Relaxed structures: amorphous Si56Ca32Ba12 oxynitride with 46% N

A learned potential made each cell by melting and quenching, and DFT then relaxed it at 0 K.

A cell of the glass, with its volume free (Ba5Ca14N26O30Si25), relaxed in r2SCAN+rVV10:
100
Lattice="11.2069 0 0 0 11.2069 0 0 0 11.2069" pbc="T T T"
O 0.313 4.52 0.064
Ca 4.621 9.591 0.3
O 0.678 6.97 0.47
O 9.18 8.6 0.488
Ca 3.52 2.627 0.607
O 2.504 8.851 0.65
Si 8.339 2.334 0.675
Ca 9.352 5.899 0.678
N 1.159 1.963 0.796
Si 6.29 0.794 0.9
O 5.137 4.029 0.98
O 2.752 5.251 0.987
Ca 9.73 10.793 1.286
O 7.111 6.497 1.421
N 9.701 2.042 1.574
Si 1.429 7.999 1.583
Ca 1.904 10.912 1.619
N 6.995 2.2 1.705
Si 0.069 2.069 2.119
Ca 7.388 8.792 2.114
N 0.344 9.156 2.108
N 6.039 10.758 2.065
Si 5.741 3.229 2.274
Si 3.232 5.845 2.505
N 4.641 2.002 2.748
O 4.784 6.538 2.672
O 9.284 5.234 2.797
Si 6.412 5.985 2.802
N 2.1 7.051 2.815
O 0.245 0.522 2.895
O 3.508 10.838 3.047
Si 5.003 0.354 3.199
N 9.07 9.861 3.341
N 6.379 4.388 3.353
Si 10.565 8.968 3.431
N 0.379 2.816 3.645
Ca 8.565 3.131 3.563
O 3.179 4.717 3.673
O 10.165 7.398 3.861
Si 8.949 6.228 4.032
N 7.314 6.95 4.091
Ba 3.522 8.682 4.305
Si 0.143 1.299 4.436
Ba 0.717 5.129 4.594
O 5.357 0.223 4.825
Si 9.447 10.57 4.829
N 9.681 1.064 4.898
Ba 3.169 2.123 4.854
N 11.008 9.676 4.956
Ca 4.911 4.872 5.166
N 9.357 5.55 5.516
N 1.155 0.703 5.67
Si 6.825 7.061 5.904
O 5.302 7.643 5.939
N 8.091 3.042 5.983
Si 0.951 10.267 6.141
O 6.712 5.411 6.225
Ca 9.977 7.947 6.22
O 8.723 10.066 6.241
Si 9.422 2.054 6.347
O 4.911 3.083 6.434
Ca 6.557 1.307 6.524
Si 8.205 4.662 6.46
N 2.251 9.326 6.619
O 10.745 2.948 6.664
N 7.863 7.594 7.109
Ca 4.488 9.535 7.277
O 1.877 4.142 7.412
O 11.011 10.264 7.537
N 8.962 1.042 7.632
Si 9.373 10.648 7.719
Ca 1.216 1.852 7.808
Si 4.807 2.907 8.052
Ca 10.938 4.769 8.091
N 8.565 4.963 8.13
Si 8.693 6.657 8.248
O 10.333 7.017 8.207
N 3.874 1.507 8.333
O 6.175 0.006 8.695
O 6.283 2.866 8.681
O 4.177 4.337 8.696
Si 2.562 4.503 8.837
Ca 8.47 2.786 9.037
Ba 1.35 8.563 9.157
N 8.757 9.945 9.165
Si 4.61 0.432 9.409
O 3.863 10.151 9.363
O 10.897 2.632 9.52
N 2 5.901 9.558
O 8.273 7.078 9.82
Si 7.33 10.769 9.834
O 2.15 3.249 9.915
Ba 6.205 5.196 10.258
Si 8.294 8.661 10.339
Si 0.687 2.972 10.728
N 6.787 9.358 10.68
N 7.762 0.809 10.995
N 4.9 0.786 11.056
O 8.36 3.752 11.074
Si 1.526 5.667 11.151

A cell of the glass, with its volume free (Ba6Ca14N26O31Si25), relaxed in r2SCAN+rVV10:
102
Lattice="11.4146 0 0 0 11.4146 0 0 0 11.4146" pbc="T T T"
Si 1.815 4.826 0.048
O 6.439 7.689 0.238
Si 10.341 8.275 0.387
O 3.189 3.968 0.496
O 7.67 5.362 0.6
N 1.908 6.459 0.616
N 8.809 9.097 0.568
Si 3.279 2.329 0.917
O 6.146 3.27 1.018
N 10.333 6.732 1.134
N 0.525 4.445 1.174
N 6.653 10.285 1.194
N 1.522 1.892 1.269
Si 0.044 2.827 1.262
Si 7.288 8.685 1.327
O 11.332 9.137 1.458
Si 0.474 6.206 1.574
Ca 10.542 11.168 1.605
Si 6.822 4.516 1.741
Ca 7.761 1.708 1.989
Ba 2.443 8.92 1.963
O 5.802 5.602 2.45
N 3.598 2.214 2.642
N 10.463 2.552 2.588
Ca 9.797 4.937 2.805
N 7.378 7.968 2.844
Si 1.97 1.709 2.924
O 7.826 4.018 2.896
O 8.856 0.08 3.097
Ba 3.198 5.127 3.118
N 0.685 6.466 3.241
Si 6.201 6.926 3.383
Ca 10.161 8.211 3.432
N 1.716 0.138 3.472
O 4.644 7.482 3.59
O 6.204 1.694 3.735
Si 4.699 2.145 3.969
O 1.299 2.756 4.072
Ba 6.397 10.415 4.051
Si 10.947 2.693 4.219
N 3.715 9.814 4.349
N 10.774 10.187 4.472
Si 9.509 11.376 4.58
Si 0.496 11.405 4.741
O 6.746 6.368 4.842
Si 2.892 11.146 4.813
O 4.506 3.5 4.855
Si 0.966 6.739 4.895
O 3.94 1.024 4.983
Si 3.893 8.262 4.969
N 10.713 1.219 5.057
N 10.28 3.995 5.064
N 2.445 7.457 5.301
O 11.073 7.513 5.49
Ba 7.231 3.812 5.58
O 8.272 11.318 5.592
O 1.09 5.333 5.807
N 1.667 11.337 6.011
Ca 2.688 2.643 6.157
N 4.996 8.072 6.209
Si 6.384 7.138 6.304
Si 11.113 4.636 6.409
Ca 0.701 9.216 6.55
O 7.535 8.114 6.91
Ca 3.615 6.244 7.22
N 6.016 5.815 7.308
O 0.489 3.472 7.37
O 10.249 5.509 7.455
Ca 0.04 1.005 7.655
O 3.058 4.085 7.814
N 10.426 10.04 7.934
Ca 9.448 7.663 7.951
Ba 8.119 11.391 8.01
Si 1.714 3.604 8.607
Si 6.714 5.349 8.739
Ca 5.896 8.525 8.673
O 1.804 1.989 8.8
O 7.064 3.76 8.79
O 4.325 10.209 8.843
O 1.528 9.67 8.876
O 9.745 1.733 9
O 3.338 7.756 8.977
Si 3.09 9.323 9.371
Si 11.188 9.855 9.42
N 7.863 6.464 9.45
Ba 9.747 4.409 9.793
N 1.324 4.662 9.856
Ca 1.352 7.097 9.873
O 7.09 10.137 9.947
O 5.681 5.555 10.165
N 10.88 8.349 10.178
Ca 2.041 0.492 10.415
Ca 5.274 3.27 10.36
N 11.223 11.258 10.424
Si 10.033 1.058 10.458
Si 6.984 6.363 10.893
O 3.021 9.68 10.981
Ca 5.053 10.849 10.995
N 4.027 1.455 11.179
O 10.653 2.37 11.32
N 8.677 0.57 11.366
Si 7.892 10.489 11.366

A cell of the glass, with its volume free (Ba5Ca15N26O31Si25), relaxed in r2SCAN+rVV10:
102
Lattice="11.174 0 0 0 11.174 0 0 0 11.174" pbc="T T T"
Ca 10.172 4.338 0.11
Si 7.107 4.941 0.138
N 2.99 2.392 0.214
N 3.071 7.472 0.356
O 7.851 3.374 0.457
Ca 5.54 2.106 0.564
Ca 3.194 5.095 0.946
O 0.731 5.672 0.985
N 5.719 10.068 1.332
N 10.079 2.21 1.459
N 7.513 5.693 1.595
O 7.509 1.296 1.705
Ca 6.455 7.782 1.657
Ba 0.2 9.713 1.663
Si 2.652 1.952 1.809
Si 8.476 2.572 1.831
Si 4.245 10.643 1.758
Si 3.161 7.925 1.986
N 1.325 0.907 2.179
N 4.105 1.06 2.25
N 3.074 9.614 2.273
O 10.277 7.148 2.441
Si 0.489 6.295 2.46
Si 0.035 1.841 2.633
N 2.482 3.456 2.711
N 4.396 6.996 2.732
O 8.171 8.734 2.718
N 1.687 7.426 2.957
Si 7.746 5.163 3.131
Ca 7.289 10.793 3.054
N 8.396 3.501 3.242
Si 9.078 7.653 3.479
O 0.386 5.11 3.585
Si 1.308 3.748 3.929
Ca 2.978 11.139 4.147
O 9.251 0.023 4.206
N 0.191 2.473 4.198
O 6.391 4.424 4.16
N 8.383 6.29 4.194
Ca 4.152 3.987 4.258
Si 4.511 7.335 4.356
Si 1.762 8.073 4.547
O 1.165 9.646 4.52
O 6.633 1.704 4.554
Si 7.403 3.148 4.565
O 9.944 8.531 4.6
O 5.904 8.192 4.682
O 3.358 8.425 4.932
O 4.121 1.799 5.346
O 2.139 4.082 5.302
Si 9.446 9.977 5.261
O 5.486 10.655 5.288
O 4.355 6.073 5.358
Si 5.552 1.12 5.69
O 1.177 7.329 5.827
Si 6.331 9.291 5.844
Ca 9.893 1.803 5.942
O 8.078 3.388 6.015
Ba 10.328 5.736 6.044
N 7.986 9.565 6.035
Si 0.934 10.285 6.032
Ba 6.698 5.905 6.387
N 10.557 10.568 6.44
Ca 2.093 2.118 6.543
N 2.29 10.866 6.708
O 6.06 1.324 7.175
O 0.186 3.199 7.193
Ba 2.602 5.634 7.328
N 6.099 8.638 7.4
Ca 3.714 9.12 7.413
Si 7.919 8.72 7.601
N 8.549 7.151 7.723
Ca 7.381 3.011 8.273
O 5.076 5.255 8.335
O 2.59 1.934 8.691
Si 10.651 3.477 8.656
O 8.629 9.694 8.724
Ca 4.591 0.807 8.873
N 10.419 5.206 8.89
O 2.838 7.716 8.885
N 9.459 2.316 8.956
Ba 0.181 11.142 9.111
Si 9.08 6.344 9.186
O 5.388 2.822 9.44
Ca 5.755 7.216 9.459
Si 4.812 4.321 9.643
O 3.102 4.363 9.699
N 7.772 5.419 9.837
O 0.687 3.24 9.908
Si 2.301 2.885 9.973
N 4.38 9.656 9.959
Ca 0.736 7.026 10.213
N 9.701 7.565 10.241
O 6.314 0.342 10.295
Si 3.013 8.66 10.296
Si 8.74 8.961 10.285
O 1.525 9.379 10.405
N 7.067 8.732 10.624
Ca 8.489 0.949 10.651
Si 5.902 9.983 10.793
O 9.529 10.205 11.042
N 5.391 4.843 11.151

A cell of the glass, with its volume free (Ba5Ca14N26O30Si25), relaxed in r2SCAN+rVV10:
100
Lattice="11.1921 0 0 0 11.1921 0 0 0 11.1921" pbc="T T T"
O 5.574 7.17 0.152
Si 2.759 10.354 0.16
Ba 6.897 0.693 0.339
O 3.682 0.554 0.366
Si 1.293 5.36 0.382
O 2.922 5.372 0.393
Si 3.679 2.28 0.697
O 5.27 2.72 0.839
Ba 6.976 4.959 0.794
Si 9.069 8.536 0.865
N 10.664 1.277 1.115
O 5.915 9.682 1.113
O 9.039 10.114 1.243
Si 6.129 8.123 1.335
O 2.997 9.29 1.386
N 10.327 7.547 1.575
O 7.728 7.83 1.557
Si 9.626 0.347 2.039
N 0.781 5.456 2.003
N 2.715 2.522 2.104
Ca 0.831 9.446 2.144
O 8.228 1.067 2.366
Ca 3.041 4.841 2.552
Ca 0.368 3.063 2.839
O 5.407 7.671 2.757
Si 11.12 6.627 2.896
Ca 4.519 10.018 2.856
O 4.689 0.948 3.133
O 10.488 10.771 3.211
O 6.48 5.246 3.338
Si 3.402 1.863 3.584
Ba 6.543 2.489 3.703
N 0.359 7.976 3.83
Si 5.518 6.425 3.896
O 10.489 5.652 4.205
Ca 9.272 9.149 4.179
N 3.99 6.02 4.418
N 2.327 0.836 4.583
O 10.043 2.48 4.595
N 4.048 3.131 4.578
N 1.702 4.384 4.74
O 6.353 7.13 5.127
O 4.39 10.119 5.089
Ca 0.046 0.261 5.164
Si 3.369 4.59 5.163
N 8.771 0.253 5.289
Si 0.489 5.312 5.412
Si 0.648 8.208 5.489
Si 2.854 10.714 5.543
Si 9.079 1.86 5.733
Ba 8.224 5.213 5.816
O 7.626 9.156 5.813
N 1.808 9.433 5.784
O 10.462 8.888 6.149
N 7.636 2.667 6.239
N 1.006 6.726 6.311
Ca 3.527 7.289 6.42
Si 7.849 10.665 6.391
O 10.732 4.424 6.506
Si 6.641 7.986 6.508
Ca 3.02 2.357 6.599
Si 4.944 10.367 6.677
N 6.345 0.181 6.835
O 3.549 4.744 6.803
N 3.476 11.183 7.144
N 10.185 1.667 7.23
N 5.296 8.794 7.169
Si 6.659 1.831 7.361
N 7.45 7.062 7.614
Si 10.868 3.254 7.685
O 8.71 10.53 7.84
O 5.22 2.372 7.874
Ca 9.287 8.227 8.097
N 1.291 3.297 8.198
Ca 1.715 5.653 8.318
Si 9.269 0.779 8.47
Ba 1.276 9.828 8.494
N 7.779 1.665 8.807
O 3.74 6.641 8.809
N 9.733 3.815 8.882
Ca 4.647 4.362 8.878
Ca 5.766 7.644 9.128
Ca 4.117 0.803 9.239
Si 8.14 3.264 9.365
O 6.887 4.251 9.38
O 10.045 0.248 9.789
Si 1.611 2.873 9.826
O 1.041 1.349 9.903
O 3.426 9.759 9.967
N 3.233 2.831 10.271
N 9.406 8.146 10.439
Si 10.13 4.042 10.55
N 0.833 6.668 10.492
N 0.603 3.872 10.881
Ca 3.225 7.466 10.881
Si 0.087 0.526 10.962
O 8.733 3.157 10.976
O 9.645 5.488 11.141
Si 10.467 6.965 11.071
N 1.071 10.363 11.183

A cell of the glass, with its volume free (Ba6Ca14N26O31Si25), relaxed in r2SCAN+rVV10:
102
Lattice="11.2577 0 0 0 11.2577 0 0 0 11.2577" pbc="T T T"
Si 2.923 3.047 0.1
Si 6.959 2.077 0.482
Si 9.781 2.294 0.547
O 2.134 9.331 0.665
Si 9.375 10.339 0.809
Si 4.354 0.645 0.943
O 5.39 5.914 0.881
O 7.684 10.277 0.895
Ca 0.744 5.07 1.001
Si 3.956 6.865 1.117
N 5.647 1.642 1.435
N 8.335 2.319 1.431
N 11.022 2.954 1.449
N 2.61 3.242 1.87
O 10.056 6.041 1.863
Ca 11.1 8.207 1.919
O 1.106 0.752 1.974
N 2.784 5.998 2.036
N 4.31 8.24 2.096
Si 3.095 9.432 2.053
Si 1.12 2.35 2.302
Ca 7.112 4.122 2.343
N 3.759 11.003 2.289
O 9.769 10.181 2.406
Si 3.227 4.602 2.819
Ba 6.171 9.921 3.026
O 1.853 9.162 3.149
O 4.803 4.474 3.305
Si 9.769 6.005 3.423
Ba 9.747 1.462 3.481
O 8.198 5.627 3.786
Ca 1.78 11.245 3.947
Ba 4.74 1.979 3.98
N 0.979 2.451 4.033
Ca 2.381 7.229 4.078
O 7.475 2.902 4.244
N 10.323 7.474 4.175
O 2.384 4.697 4.298
N 10.84 5.028 4.523
Ca 5.98 6.176 4.478
Ca 9.709 9.611 4.686
Si 0.945 3.933 4.888
O 7.327 0.276 4.966
O 5.985 8.467 5.215
O 4.027 6.772 5.446
Si 7.546 1.815 5.47
Si 10.98 6.541 5.455
O 3.27 0.677 5.593
Ca 8.725 4.381 5.76
N 11.018 11.228 5.906
O 1.069 7.121 6.102
Si 4.63 8.146 6.094
N 9.065 2.054 6.169
O 6.263 2.34 6.365
N 3.5 9.321 6.44
Ca 1.455 1.654 6.585
N 1.141 3.91 6.568
Ca 3.13 5.057 6.708
N 6.467 5.204 6.667
O 9.865 6.213 6.718
O 9.486 8.829 6.732
Si 9.881 0.751 6.852
Si 3.569 10.966 6.887
Si 6.081 3.684 7.332
Ca 0.972 9.401 7.287
Ba 7.115 10.082 7.303
Si 9.277 7.499 7.56
O 5.245 7.57 7.55
O 4.907 0.082 7.753
O 4.536 3.541 7.789
O 2.293 11.247 7.896
Si 6.314 6.35 7.951
O 7.718 7.3 7.954
N 9.416 0.283 8.372
O 7.231 3.332 8.473
Ba 0.049 4.759 8.931
O 10.075 7.539 8.965
Ca 4.846 1.789 9.244
Ba 4.175 9.122 9.354
N 6.003 5.91 9.514
N 1.149 8.977 9.582
O 8.812 5.288 9.682
Si 8.99 1.038 9.797
Si 8.055 3.887 9.815
O 6.868 9.379 9.811
N 9.347 2.73 10.103
Si 10.947 8.256 10.191
N 7.249 0.926 10.313
Ca 7.965 7.299 10.391
O 1.648 3.635 10.558
O 4.212 3.937 10.795
Si 5.525 4.929 10.778
N 3.361 7.198 10.816
Si 1.895 7.969 10.842
Si 6.756 10.613 10.829
Ca 1.218 0.054 11.004
N 6.815 3.748 11.047
N 3.278 1.387 11.073
N 0.491 7.052 11.133
N 9.82 8.982 11.204
O 5.169 10.72 11.239
N 9.921 0.54 11.253

A cell of the glass, with its volume free (Ba5Ca14N26O30Si25), relaxed in r2SCAN+rVV10:
100
Lattice="11.0142 0 0 0 11.0142 0 0 0 11.0142" pbc="T T T"
Ca 1.83 10.777 0.099
Ba 7.139 1.92 0.203
Si 1.03 7.82 0.173
Ca 0.474 2.483 0.313
N 0.99 4.67 0.585
N 0.154 9.077 0.735
O 4.624 7.357 1.008
Ba 9.185 5.083 1.169
Si 10.011 10.17 1.152
Si 4.948 5.712 1.267
Si 3.213 8.149 1.26
Si 4.297 0.007 1.472
O 10.977 0.536 1.573
N 1.86 7.12 1.608
O 5.894 0.078 1.713
N 3.583 4.94 1.792
Si 1.942 5.369 1.833
N 3.422 1.342 1.969
O 6.268 5.579 2.192
O 9.34 7.226 2.225
N 3.427 9.543 2.188
O 6.997 8.656 2.359
O 9.306 9.785 2.609
O 7.762 2.24 2.758
O 0.832 2.646 2.873
Si 8.464 8.357 2.96
Si 0.247 1.123 3.136
Ca 0.238 7.823 3.355
N 1.284 5.141 3.451
Ca 7.175 10.986 3.472
Si 3.062 1.214 3.617
N 9.404 4.099 3.656
O 1.565 0.437 3.762
Ca 6.624 4.027 3.842
Si 8.949 2.496 3.897
Ca 6.138 7.244 3.904
Si 3.257 9.427 3.927
N 9.885 1.115 4.023
Si 1.51 3.537 4.178
O 3.862 10.933 4.399
N 2.97 2.723 4.483
Si 10.638 4.897 4.497
O 4.408 8.392 4.493
N 8.237 8.172 4.624
N 1.881 8.81 4.693
N 5.562 2.228 4.907
Ca 2.94 6.423 4.909
N 10.255 6.385 5.118
O 8.15 2.44 5.413
N 4.754 4.922 5.436
Si 4.295 3.172 5.54
O 7.327 5.674 5.453
N 0.577 3.911 5.578
Si 8.7 6.856 5.604
Si 6.739 1.684 5.938
Ca 9.701 10.973 5.997
N 7.038 11.002 6.062
Ca 4.88 9.771 6.348
Si 1.664 8.835 6.413
Si 5.899 5.66 6.478
O 2.079 7.262 6.83
N 5.849 7.332 6.928
N 0.096 9.289 7.012
O 0.497 1.069 7.148
N 3.942 2.8 7.186
Ca 0.109 6.217 7.298
N 8.755 6.896 7.336
O 6.615 2.326 7.47
N 2.539 10.024 7.478
Ca 1.636 2.968 7.734
Si 0.911 10.649 7.764
Si 7.278 10.673 7.76
Ba 9.069 3.318 7.865
Si 7.273 7.515 7.857
N 5.911 4.804 8.048
Si 5.305 3.152 8.1
N 8.693 0.433 8.23
O 7.643 9.073 8.238
O 5.787 10.689 8.427
Ba 3.686 7.104 8.818
Ca 3.852 0.714 8.866
O 0.121 4.424 8.899
Ca 9.922 8.627 8.985
O 0.141 10.726 9.326
O 2.574 4.959 9.4
O 6.929 6.894 9.424
Si 9.601 0.45 9.639
O 5.144 2.618 9.624
Si 6.542 5.276 9.588
N 0.526 6.892 9.882
O 2.098 1.795 9.962
Si 1.061 5.239 9.978
O 9.716 1.993 10.147
O 7.751 4.364 10.087
O 5.329 5.254 10.718
O 2.569 8.546 10.776
Ba 6.474 9.215 10.906
N 8.931 10.526 10.916
O 4.142 10.71 10.891
Ca 3.455 3.35 10.975
